Relaxed structures from a DFT study of the aqueous cleavage of the Mo-O bond of MoO2(OH)-OMoO2OH (a cluster model of MoO3) by two HF; 3 further explicit waters, its parts already together

They can include metastable forms and fragments. Learned potentials proposed many of the starting structures.

The reactants' complex (2 F, 10 H, 2 Mo and 10 O atoms, singlet), relaxed in B3LYP-D4 in a continuum of water:
24
pbc="F F F"
O 1.469 2.078 -1.387
Mo 2.042 1.808 0.239
O 3.075 0.399 0.262
O 2.947 3.175 0.748
O 0.534 1.516 1.385
Mo -0.475 0.232 2.26
O 0.463 -1.175 2.516
O -0.957 0.844 3.769
O -2.005 -0.202 1.283
F 0.11 -1.864 -1.406
F -1.868 -2.36 -0.231
O -0.346 0.467 -2.303
O -2.355 1.371 -1.039
O 1.892 -1.881 0.323
H 0.409 1.073 -2.002
H -2.007 -1.042 0.747
H -3.213 1.161 -1.442
H -1.018 -2.177 -0.757
H -1.197 0.807 -1.814
H -0.144 -0.466 -1.964
H 1.181 -1.887 -0.424
H -2.353 0.915 -0.17
H 2.423 -1.012 0.231
H 1.391 -1.778 1.177

The products' complex (2 F, 10 H, 2 Mo and 10 O atoms, singlet), relaxed in B3LYP-D4 in a continuum of water:
24
pbc="F F F"
O 1.659 3.045 2.654
Mo 1.168 1.772 1.605
O 2.579 0.846 1.131
O -0.121 0.617 2.449
O 0.408 2.423 0.188
Mo -2.716 0.122 -0.548
O -2.712 1.649 -1.274
O -4.166 -0.635 -0.964
O -1.294 -0.895 0.663
F -1.573 -0.73 -1.849
F -3.15 0.692 1.216
O 2.33 -0.547 -1.026
O 0.68 0.991 -2.154
O 0.661 -2.459 -0.318
H 0.015 0.324 3.366
H -0.584 -1.465 0.254
H 2.511 -0.032 -0.163
H -0.884 -0.381 1.423
H 1.767 -1.34 -0.761
H 0.378 -3.014 -1.064
H 0.988 -3.078 0.356
H 0.497 1.578 -1.38
H -0.12 0.44 -2.242
H 1.68 0.077 -1.564

An intermediate (2 F, 10 H, 2 Mo and 10 O atoms, singlet), relaxed in B3LYP-D4 in a continuum of water:
24
pbc="F F F"
O 1.082 -2.217 1.826
Mo 0.93 -0.509 1.915
O 0.859 -0.045 3.549
O 2.425 0.263 1.049
O -0.593 -0.026 1.061
Mo -2.111 1.231 0.843
O -3.276 0.327 1.682
O -1.568 2.37 1.989
O -0.559 2.288 -0.608
F -2.257 0.187 -0.946
F -3.28 2.425 -0.106
O 1.472 0.667 -1.536
O 0.042 -3.233 -0.58
O -0.359 -1.114 -1.941
H 2.833 1.064 1.426
H 0.175 1.741 -0.98
H 2.09 0.917 -2.241
H -0.127 3.05 -0.191
H 2.003 0.521 -0.722
H 0.666 -3.839 -1.009
H 0.429 -0.484 -1.821
H -0.181 -1.971 -1.391
H -1.157 -0.63 -1.539
H 0.46 -2.982 0.274

An intermediate (2 F, 10 H, 2 Mo and 10 O atoms, singlet), relaxed in B3LYP-D4 in a continuum of water:
24
pbc="F F F"
O 1.072 -0.95 2.31
Mo 1.906 -0.102 1.079
O 3.432 0.374 1.674
O 2.15 -1.21 -0.379
O 0.936 1.397 0.603
Mo -0.504 2.66 0.708
O -1.493 1.852 1.832
O 0.286 3.908 1.531
O -0.34 2.296 -1.397
F -1.628 -1.656 -0.679
F -1.885 3.737 -0.091
O -1.655 -0.954 1.588
O 0.616 -3.249 -0.63
O 0.069 -0.086 -2.194
H 1.571 -2.057 -0.488
H -0.147 1.334 -1.724
H -1.648 -1.319 0.339
H -1.056 2.664 -1.942
H -0.751 -1.106 1.944
H 0.754 -3.721 -1.466
H -1.772 0.019 1.646
H 0.931 -0.374 -1.841
H -0.582 -0.638 -1.709
H -0.263 -2.82 -0.712

An intermediate (2 F, 10 H, 2 Mo and 10 O atoms, singlet), relaxed in B3LYP-D4 in a continuum of water:
24
pbc="F F F"
O 1.018 0.984 -2.127
Mo 0.049 1.729 -0.93
O -0.731 3.063 -1.629
O 1.087 2.357 0.463
O -1.25 0.517 -0.312
Mo -1.113 -1.433 1.096
O -2.792 -1.193 1.22
O -0.836 -2.807 2.044
O 1.001 -1.169 0.507
F -1.07 -2.243 -0.631
F -0.537 -0.093 2.327
O 2.018 -1.597 -1.906
O 2.764 0.643 1.551
O -3.744 1.057 -0.451
H 1.793 1.764 0.87
H 1.631 -0.542 0.936
H 1.723 -0.717 -2.222
H 1.362 -1.402 -0.396
H 1.534 -2.238 -2.45
H -4.072 0.307 0.076
H -4.115 0.925 -1.339
H 3.669 0.6 1.201
H -2.243 0.772 -0.414
H 2.856 0.714 2.515
